Relaxed structures: Fm-3m Al(100) on Fd-3m ZnGa2O4(100)

4 cells of Al(100) on 1 of ZnGa2O4(100), with [01-1] along [011]; the film is strained by +4.6% and +4.6% in the plane and −4.3% along its normal. The learned potential PET-MAD placed the film on the substrate, for up to three pairs of terminations. DFT then relaxed up to 6 Å on each side of the interface, with the rest of the substrate held and the rest of the film rigid, and the same atoms of each slab alone.

The interface (Al24Ga18O36Zn9), relaxed in r2SCAN+rVV10:
87
Lattice="5.8848 0 0 0 5.8848 0 0 0 44.8" pbc="T T F"
O 1.332 3.342 7.223
O 4.409 5.254 7.612
Ga 5.814 4.226 7.695
Zn 2.412 2.984 8.691
Ga 4.343 5.882 9.412
O 5.83 1.241 9.541
O 2.846 1.336 9.629
O 0.041 4.487 9.627
O 2.821 4.586 9.767
Ga 1.335 0.024 9.857
Zn 5.871 2.815 10.694
O 4.246 0.009 11.573
O 1.597 0.03 11.735
Ga 2.969 1.47 11.724
Ga 2.954 4.426 11.725
O 1.618 2.926 11.809
O 4.271 2.94 11.809
Zn 5.804 0 12.769
O 2.942 1.605 13.704
O 2.942 4.279 13.704
Ga 1.471 2.942 13.799
Ga 4.414 2.942 13.799
O 0 1.605 13.894
O 0 4.279 13.894
Zn 2.942 0 14.839
O 1.337 2.942 15.785
O 4.548 2.942 15.785
Ga 0 1.471 15.88
Ga 0 4.414 15.88
O 1.337 0 15.975
O 4.548 0 15.975
Zn 2.942 2.942 16.92
O 0 1.337 17.865
O 0 4.548 17.865
Ga 1.471 0 17.96
Ga 4.414 0 17.96
O 2.942 1.337 18.055
O 2.942 4.548 18.055
Zn 0 2.942 19
O 1.605 0 19.946
O 4.279 0 19.946
Ga 2.942 1.471 20.041
Ga 2.942 4.414 20.041
O 1.605 2.942 20.136
O 4.279 2.942 20.136
Zn 0 5.833 21.076
O 2.944 1.611 22.031
O 2.941 4.272 22.038
O 0.001 1.594 22.15
Ga 1.459 2.95 22.106
Ga 4.423 2.952 22.102
O 0.004 4.26 22.25
Zn 2.997 5.882 23.178
Ga 5.856 1.354 24.063
O 1.286 2.859 24.09
O 4.561 2.877 24.107
Ga 5.818 4.385 24.343
O 1.361 5.883 24.332
O 4.605 5.864 24.268
Zn 2.891 2.808 25.062
O 0.3 4.365 26.235
Ga 1.635 5.804 26.309
O 3.273 2.714 26.875
Al 3.205 1.238 27.927
Al 3.136 4.173 27.942
Al 0.209 1.287 28.032
Al 0.14 4.02 27.967
Al 1.649 5.616 29.807
Al 4.596 5.609 29.781
Al 1.71 2.666 29.895
Al 4.554 2.681 29.944
Al 0.184 1.195 31.794
Al 3.098 1.172 31.821
Al 0.182 4.144 31.777
Al 3.122 4.17 31.827
Al 1.633 2.678 33.701
Al 4.575 2.678 33.701
Al 1.633 5.62 33.701
Al 4.575 5.62 33.701
Al 0.16 1.205 35.632
Al 3.103 1.205 35.632
Al 0.16 4.147 35.632
Al 3.103 4.147 35.632
Al 1.628 2.674 37.582
Al 4.57 2.674 37.582
Al 1.628 5.616 37.582
Al 4.57 5.616 37.582

The strained slab of Fm-3m Al(100) alone (Al24), relaxed in r2SCAN+rVV10:
24
Lattice="5.8848 0 0 0 5.8848 0 0 0 23.04" pbc="T T F"
Al 0.181 1.194 6.676
Al 3.124 1.194 6.676
Al 0.181 4.136 6.676
Al 3.124 4.136 6.676
Al 1.653 2.665 8.622
Al 4.595 2.665 8.622
Al 1.653 5.608 8.622
Al 4.595 5.608 8.622
Al 0.182 1.195 10.6
Al 3.125 1.195 10.6
Al 0.182 4.138 10.6
Al 3.125 4.138 10.6
Al 1.654 2.667 12.493
Al 4.596 2.667 12.493
Al 1.654 5.609 12.493
Al 4.596 5.609 12.493
Al 0.181 1.194 14.423
Al 3.124 1.194 14.423
Al 0.181 4.136 14.423
Al 3.124 4.136 14.423
Al 1.649 2.663 16.373
Al 4.591 2.663 16.373
Al 1.649 5.605 16.373
Al 4.591 5.605 16.373

The interface (Al24Ga18O36Zn9), relaxed in r2SCAN+rVV10:
87
Lattice="5.8848 0 0 0 5.8848 0 0 0 44.8" pbc="T T F"
O 1.43 2.676 7.278
O 4.224 3.878 7.297
Ga 5.842 3.439 7.641
Zn 2.922 2.997 8.333
O 5.827 1.24 9.435
O 0.058 4.543 9.387
Ga 1.42 0.058 9.638
O 2.95 1.308 9.559
O 2.896 4.616 9.642
Ga 4.431 5.833 9.584
Zn 0.006 2.873 10.564
O 4.273 5.873 11.543
O 1.605 0.027 11.571
Ga 2.963 1.48 11.596
Ga 2.927 4.418 11.615
O 1.61 2.937 11.694
O 4.279 2.945 11.69
Zn 5.872 0.001 12.679
O 2.942 1.605 13.591
O 2.942 4.279 13.591
Ga 1.471 2.942 13.686
Ga 4.414 2.942 13.686
O 0 1.605 13.781
O 0 4.279 13.781
Zn 2.942 0 14.726
O 1.337 2.942 15.672
O 4.548 2.942 15.672
Ga 0 1.471 15.767
Ga 0 4.414 15.767
O 1.337 0 15.862
O 4.548 0 15.862
Zn 2.942 2.942 16.807
Ga 1.471 0 17.847
Ga 4.414 0 17.847
O 0 1.337 17.752
O 0 4.548 17.752
O 2.942 1.337 17.942
O 2.942 4.548 17.942
Zn 0 2.942 18.888
O 1.605 0 19.833
O 4.279 0 19.833
Ga 2.942 1.471 19.928
Ga 2.942 4.414 19.928
O 1.605 2.942 20.023
O 4.279 2.942 20.023
Zn 0.002 0 20.952
O 2.948 1.606 21.928
O 2.947 4.279 21.928
Ga 1.483 2.942 22.008
Ga 4.416 2.943 21.993
O 0.017 1.617 22.073
O 0.017 4.269 22.072
Zn 3.014 0 23.1
Ga 5.851 1.437 24.019
O 1.281 2.943 24.036
O 4.569 2.943 24.003
Ga 5.851 4.449 24.019
O 4.657 0 24.126
O 1.356 0 24.231
Zn 2.939 2.943 25.138
Ga 1.718 0 26.147
O 3.01 1.399 26.288
O 3.011 4.487 26.288
Al 0.356 1.561 27.838
Al 0.356 4.325 27.838
Al 3.498 1.514 27.976
Al 3.498 4.372 27.976
Al 1.908 0.001 29.677
Al 1.89 2.943 29.721
Al 4.939 0.001 29.767
Al 4.899 2.943 29.892
Al 0.514 1.453 31.713
Al 3.397 1.463 31.691
Al 0.514 4.433 31.713
Al 3.397 4.424 31.691
Al 1.941 0.001 33.581
Al 4.883 0.001 33.581
Al 1.941 2.943 33.581
Al 4.883 2.943 33.581
Al 0.469 1.47 35.512
Al 3.411 1.47 35.512
Al 0.469 4.413 35.512
Al 3.411 4.413 35.512
Al 1.936 2.939 37.462
Al 4.878 2.939 37.462
Al 1.936 5.882 37.462
Al 4.878 5.882 37.462
